Relaxed point defects in Zr2TaC3 (I4/mmm)

Each is one defect in a periodic cell, named by the atoms that it adds and removes. Nearby atoms may have rearranged, and its site needn't be the most stable one. Unless it was free, the lattice is the bulk crystal's, which may come from another functional.

One interstitial S atom (C36STa12Zr24), relaxed in r2SCAN with the lattice free:
73
Lattice="6.5743 -6.5933 0 8.2574 1.6878 -6.9426 8.2574 1.6878 6.9426" pbc="T T T"
Zr 13.189 -3.282 -4.653
C 11.557 -1.639 -4.707
Zr 9.926 0.011 -4.669
Zr 13.196 -0.006 -4.651
C 8.264 1.661 -4.717
Zr 8.253 1.629 -2.47
Zr 8.24 -1.678 -2.352
Zr 11.509 -4.982 -2.339
C 6.588 -3.33 -2.28
C 9.867 -3.32 -2.279
C 13.143 -3.331 -2.282
C 19.801 -3.258 -2.261
Zr 11.541 -1.653 -2.341
Zr 14.852 -1.642 -2.321
C 3.299 -0.03 -2.278
C 6.594 -0.039 -2.262
C 16.533 0.066 -2.283
Zr 11.559 1.671 -2.322
Zr 14.862 1.693 -2.319
C 16.508 -3.27 -2.244
C 9.904 -0.008 -2.246
C 13.217 0.018 -2.232
C 8.221 -4.983 -0.019
C 11.466 -5.05 -0.019
Ta 6.63 -3.385 -0.019
Ta 9.78 -3.346 -0.019
Ta 12.8 -3.347 -0.019
Ta 19.872 -3.218 -0.019
Ta 16.75 -3.136 -0.019
C 14.646 -2.398 -0.019
C 4.938 -1.697 -0.019
C 8.216 -1.689 -0.019
C 11.516 -1.688 -0.019
C 1.715 -1.626 -0.019
C 18.233 -1.567 -0.019
C 15.175 -1.2 -0.019
Ta 6.485 -0.238 -0.019
Ta 9.99 -0.216 -0.019
Ta 3.264 0.014 -0.019
Ta 13.203 0.223 -0.019
Ta 16.607 0.2 -0.019
S 8.241 1.584 -0.019
C 11.59 1.683 -0.019
C 14.866 1.744 -0.019
C 6.588 -3.33 2.242
C 9.867 -3.32 2.241
C 13.143 -3.331 2.245
C 16.508 -3.27 2.206
C 19.801 -3.258 2.223
C 3.299 -0.03 2.24
C 6.594 -0.039 2.225
C 9.904 -0.008 2.208
C 13.217 0.018 2.194
C 16.533 0.066 2.246
Zr 8.235 -4.968 2.285
Zr 11.509 -4.982 2.301
Zr 8.24 -1.678 2.314
Zr 11.541 -1.653 2.303
Zr 14.852 -1.642 2.283
Zr 18.177 -1.593 2.297
Zr 11.559 1.671 2.284
Zr 14.862 1.693 2.281
Zr 8.253 1.629 2.432
Zr 9.92 -3.28 4.608
Zr 13.189 -3.282 4.615
Zr 16.493 -3.28 4.62
Zr 9.926 0.011 4.632
Zr 13.196 -0.006 4.613
C 11.557 -1.639 4.67
C 8.264 1.661 4.679
Ta 14.826 -4.906 6.924
C 13.201 -3.29 6.924
Ta 11.564 -1.653 6.924
